Relaxed surfaces of ZnMg4O5 (C2/c)

Miller indices refer to the conventional cell with roughly a = 5.2 Å, b = 14.9 Å, c = 6.0 Å, beta = 125.3°. A slab's termination, or an adsorbate's site, needn't be the most stable one. Unless it was free, the lattice is the bulk crystal's, which may come from another functional.

A (15-2) slab (40 Mg, 50 O and 10 Zn atoms), relaxed in r2SCAN+rVV10:
100
Lattice="8.4235 0 0 2.1052 10.5154 0 0 0 22.7827" pbc="T T F"
O 8.425 4.209 7.123
O 8.424 8.417 7.124
Zn 2.106 0.014 7.212
Mg 6.319 0 7.208
O 2.105 2.12 7.167
Mg 4.208 2.092 7.192
O 6.32 2.105 7.163
Mg 8.428 2.102 7.201
Mg 2.111 4.223 7.205
O 4.211 4.197 7.156
Mg 6.314 4.21 7.202
O 2.092 6.312 7.174
Zn 4.214 6.297 7.196
O 6.332 6.309 7.173
Mg 8.423 6.316 7.211
Mg 2.119 8.411 7.199
O 4.212 8.412 7.163
Mg 6.305 8.412 7.2
O 6.328 10.513 7.168
O 10.519 10.512 7.17
O 2.11 0.006 9.324
Mg 4.208 0.001 9.286
O 6.316 0.027 9.288
Mg 2.106 2.105 9.286
O 4.21 2.103 9.261
Mg 6.319 2.116 9.283
O 8.427 2.081 9.282
O 2.138 4.209 9.29
Mg 4.211 4.212 9.29
O 6.287 4.208 9.288
Zn 8.426 4.195 9.259
Mg 2.109 6.313 9.29
O 4.212 6.312 9.301
Mg 6.315 6.309 9.286
O 8.424 6.312 9.286
O 2.137 8.412 9.287
Mg 4.212 8.412 9.285
O 6.288 8.411 9.286
Zn 8.424 8.426 9.268
Mg 2.111 10.507 9.279
Mg 2.103 0.012 11.404
Mg 6.322 0.001 11.39
O 2.073 2.108 11.393
Zn 4.214 2.093 11.376
O 6.352 2.107 11.389
Mg 8.423 2.108 11.395
Mg 2.103 4.208 11.391
O 4.213 4.208 11.391
Mg 6.322 4.209 11.391
O 8.424 4.208 11.391
O 2.073 6.31 11.394
Zn 4.211 6.324 11.406
O 6.352 6.308 11.389
Mg 8.425 6.309 11.388
Mg 2.103 8.416 11.393
O 4.208 8.439 11.398
Mg 6.322 8.405 11.378
O 8.429 8.419 11.411
O 6.323 10.493 11.384
O 10.525 10.513 11.371
O 2.137 0.006 13.497
Mg 4.213 0.005 13.497
O 6.289 0.005 13.495
Mg 2.11 2.108 13.497
O 4.213 2.104 13.482
Mg 6.316 2.104 13.493
O 8.424 2.104 13.497
O 2.138 4.209 13.494
Mg 4.214 4.204 13.493
O 6.287 4.208 13.492
Zn 8.423 4.222 13.524
Mg 2.106 6.301 13.5
O 4.215 6.314 13.521
Mg 6.319 6.312 13.496
O 8.422 6.336 13.501
O 2.109 8.39 13.494
Mg 4.217 8.416 13.497
O 6.316 8.411 13.459
Mg 8.42 8.425 13.504
Zn 2.106 10.506 13.515
Mg 2.12 0.004 15.582
O 4.213 0.005 15.62
Mg 6.306 0.006 15.584
O 2.093 2.107 15.61
Zn 4.211 2.12 15.587
O 6.333 2.104 15.609
Mg 8.426 2.1 15.572
Mg 2.111 4.207 15.581
O 4.214 4.22 15.626
Mg 6.314 4.194 15.578
O 2.105 6.311 15.62
Mg 4.217 6.325 15.591
O 6.32 6.296 15.616
Mg 8.421 6.315 15.581
Mg 2.106 8.417 15.574
O 4.202 8.419 15.614
Zn 6.319 8.402 15.571
O 8.435 8.42 15.613
O 0.001 0 15.659
O 8.423 4.207 15.659

A (100) slab (40 Mg, 50 O and 10 Zn atoms), relaxed in r2SCAN+rVV10:
100
Lattice="5.948 0 0 0 14.872 0 0 0 22.8076" pbc="T T F"
O 2.973 5.947 7.131
O 5.947 8.925 7.131
O 2.977 0.003 7.169
Mg 1.488 1.476 7.188
Zn 4.461 1.507 7.213
O 0.007 2.981 7.17
O 2.965 2.986 7.179
Mg 1.486 4.473 7.221
Mg 4.46 4.456 7.216
O 0 5.95 7.19
Mg 1.487 7.439 7.223
Mg 4.461 7.433 7.223
O 2.974 8.922 7.19
Mg 1.486 10.416 7.216
Mg 4.461 10.399 7.221
O 2.981 11.891 7.17
O 5.939 11.886 7.179
Zn 1.487 13.365 7.213
Mg 4.462 13.396 7.188
O 0.003 14.869 7.169
Mg 2.974 0.002 9.292
O 1.487 1.483 9.265
O 4.461 1.483 9.335
Mg 0.001 2.953 9.297
Mg 2.973 2.967 9.297
O 1.471 4.437 9.302
O 4.476 4.438 9.298
Zn 2.975 5.929 9.284
Mg 5.947 5.95 9.291
O 1.487 7.435 9.301
O 4.461 7.437 9.301
Zn 0.001 8.943 9.284
Mg 2.973 8.922 9.291
O 1.502 10.434 9.298
O 4.445 10.435 9.302
Mg 2.975 11.919 9.297
Mg 5.947 11.905 9.297
O 1.487 13.389 9.335
O 4.461 13.389 9.265
Mg 0 14.87 9.292
O 0 0 11.404
O 2.974 0 11.404
Zn 1.487 1.502 11.404
Mg 4.461 1.481 11.404
O 2.987 2.994 11.4
O 5.934 2.994 11.407
Mg 1.487 4.463 11.404
Mg 4.461 4.475 11.404
O 0 5.95 11.373
O 2.974 5.95 11.434
Mg 1.487 7.434 11.404
Mg 4.461 7.438 11.404
O 0 8.922 11.434
O 2.974 8.922 11.373
Mg 1.487 10.397 11.404
Mg 4.461 10.409 11.404
O 0.013 11.878 11.4
O 2.96 11.878 11.407
Mg 1.487 13.391 11.404
Zn 4.461 13.37 11.404
Mg 5.947 0.002 13.515
O 1.487 1.483 13.543
O 4.46 1.483 13.472
Mg 0.001 2.967 13.511
Mg 2.973 2.953 13.511
O 1.502 4.437 13.505
O 4.445 4.438 13.51
Zn 5.947 5.929 13.523
Mg 2.974 5.95 13.517
O 1.486 7.435 13.506
O 4.46 7.437 13.506
Mg 0 8.922 13.517
Zn 2.973 8.943 13.523
O 1.471 10.434 13.51
O 4.476 10.435 13.505
Mg 2.975 11.905 13.511
Mg 5.947 11.919 13.511
O 1.486 13.389 13.472
O 4.461 13.389 13.543
Mg 2.973 14.87 13.515
O 5.945 0.003 15.639
Mg 1.485 1.476 15.62
Zn 4.46 1.507 15.595
O 0.009 2.986 15.629
O 2.966 2.981 15.637
Mg 1.487 4.473 15.587
Mg 4.461 4.456 15.592
O 2.973 5.95 15.618
Mg 1.487 7.439 15.584
Mg 4.461 7.433 15.584
O -0.001 8.922 15.618
Mg 1.487 10.416 15.592
Mg 4.461 10.399 15.587
O 2.983 11.886 15.629
O 5.94 11.891 15.637
Zn 1.486 13.365 15.595
Mg 4.459 13.396 15.62
O 2.971 14.869 15.639
O 0 5.947 15.676
O 2.974 8.925 15.676
